Relaxed structures from a DFT study of a free-standing (001) film of 6 cation layers cut from polar orthorhombic (Pca21) HfO2; polar axis c, at +1.5% biaxial strain, bare, faces named by its polarization as cut

They can include metastable forms, forms that only their symmetry keeps from distorting, and reference structures, such as a clean host or a free molecule. Many lattices were held, and may come from another functional. Learned potentials proposed many of the starting structures, and made any amorphous part.

A bulk crystal (HfO2), relaxed in r2SCAN+rVV10 with the lattice of the film's plane held:
{"group": "Pca2_1", "cell": {"a": 5.303, "b": 5.09, "c": 4.992}, "sites": [["Hf", "4a", 0.0325, 0.2664, 0.2462], ["O", "4a", 0.133, 0.0697, 0.6072], ["O", "4a", 0.2299, 0.5367, 0.9956]]}

A film (12 Hf and 24 O atoms), relaxed in r2SCAN+rVV10:
36
Lattice="5.0899 0 0 0 5.3031 0 0 0 28.3" pbc="T T F"
O 4.717 1.744 6.985
O 0.367 4.396 6.985
Hf 0.919 0.694 8.009
Hf 4.166 3.346 8.01
O 2.481 2.008 8.776
O 2.605 4.66 8.776
O 0.02 2.174 9.453
O 5.066 4.825 9.453
Hf 3.566 0.794 10.222
Hf 1.52 3.446 10.222
O 2.946 2.512 11.276
O 2.142 5.163 11.277
O 4.672 0.778 11.972
O 0.414 3.43 11.971
Hf 4.04 2.506 13.022
Hf 1.048 5.158 13.022
O 2.508 1.149 13.88
O 2.58 3.801 13.879
O 0.035 1.28 14.419
O 5.053 3.932 14.419
Hf 1.496 2.574 15.277
Hf 3.593 5.226 15.277
O 2.962 1.652 16.326
O 2.128 4.303 16.327
O 0.402 2.568 17.022
O 4.687 5.22 17.023
Hf 4.067 1.634 18.077
Hf 1.023 4.285 18.077
O 2.523 0.254 18.846
O 2.568 2.906 18.846
O 0.062 0.42 19.523
O 5.029 3.071 19.523
Hf 1.624 1.733 20.29
Hf 3.466 4.385 20.289
O 2.914 0.682 21.315
O 2.178 3.334 21.315

A film (12 Hf and 24 O atoms), relaxed in r2SCAN+rVV10:
36
Lattice="5.0899 0 0 0 5.3031 0 0 0 29" pbc="T T F"
O 3.659 3.713 6.991
O 0.845 0.976 7.393
Hf 2.445 5.001 7.9
Hf 4.781 2.427 8.139
O 1.215 3.648 8.593
O 3.202 1.308 9.029
O 3.548 4.079 9.535
O 0.369 1.777 10.113
Hf 2.074 2.897 10.435
Hf 4.312 0.251 10.806
O 0.901 4.418 11.13
O 2.739 1.357 11.741
O 3.194 3.916 12.067
O 5.021 0.867 12.732
Hf 1.655 5.064 13.008
Hf 3.868 2.419 13.411
O 0.498 3.514 13.685
O 2.312 1.283 14.359
O 2.783 4.024 14.641
O 4.597 1.793 15.315
Hf 1.227 2.887 15.59
Hf 3.44 0.243 15.992
O 0.074 4.439 16.268
O 1.901 1.391 16.933
O 2.356 3.95 17.259
O 4.194 0.889 17.87
Hf 0.783 5.056 18.194
Hf 3.021 2.41 18.565
O 4.726 3.53 18.888
O 1.548 1.227 19.465
O 1.893 3.998 19.971
O 3.88 1.658 20.407
Hf 0.314 2.879 20.862
Hf 2.65 0.305 21.1
O 4.25 4.33 21.607
O 1.436 1.593 22.009

A film (12 Hf and 24 O atoms), relaxed in r2SCAN+rVV10:
36
Lattice="5.0899 0 0 0 5.3031 0 0 0 29.1" pbc="T T F"
O 2.649 2.157 7.022
O 0.056 4.78 7.117
Hf 1.412 0.869 7.862
Hf 3.946 3.468 7.947
O 5.042 1.963 8.688
O 2.434 4.592 8.716
O 2.152 1.575 9.693
O 4.675 4.146 9.921
Hf 3.086 5.287 10.581
Hf 0.678 2.602 10.707
O 4.36 1.338 11.324
O 2.254 3.731 11.676
O 1.925 1.002 12.162
O 4.994 3.438 12.599
Hf 3.396 2.187 13.064
Hf 1.129 4.826 13.422
O 4.614 0.752 13.841
O 2.695 3.73 14.355
O 2.28 1.16 14.729
O 0.373 4.127 15.287
Hf 3.809 0.026 15.66
Hf 1.584 2.671 16.044
O 5.011 1.491 16.407
O 3.115 3.808 16.969
O 2.694 1.074 17.349
O 0.805 3.369 17.899
Hf 4.258 2.173 18.281
Hf 2.008 4.834 18.632
O 0.349 0.701 19.016
O 3.475 3.662 19.522
O 3.167 1.133 20.066
O 1.141 4.067 20.469
Hf 4.743 0.021 20.958
Hf 2.39 2.735 21.179
O 0.816 1.447 21.727
O 3.608 4.021 22.078
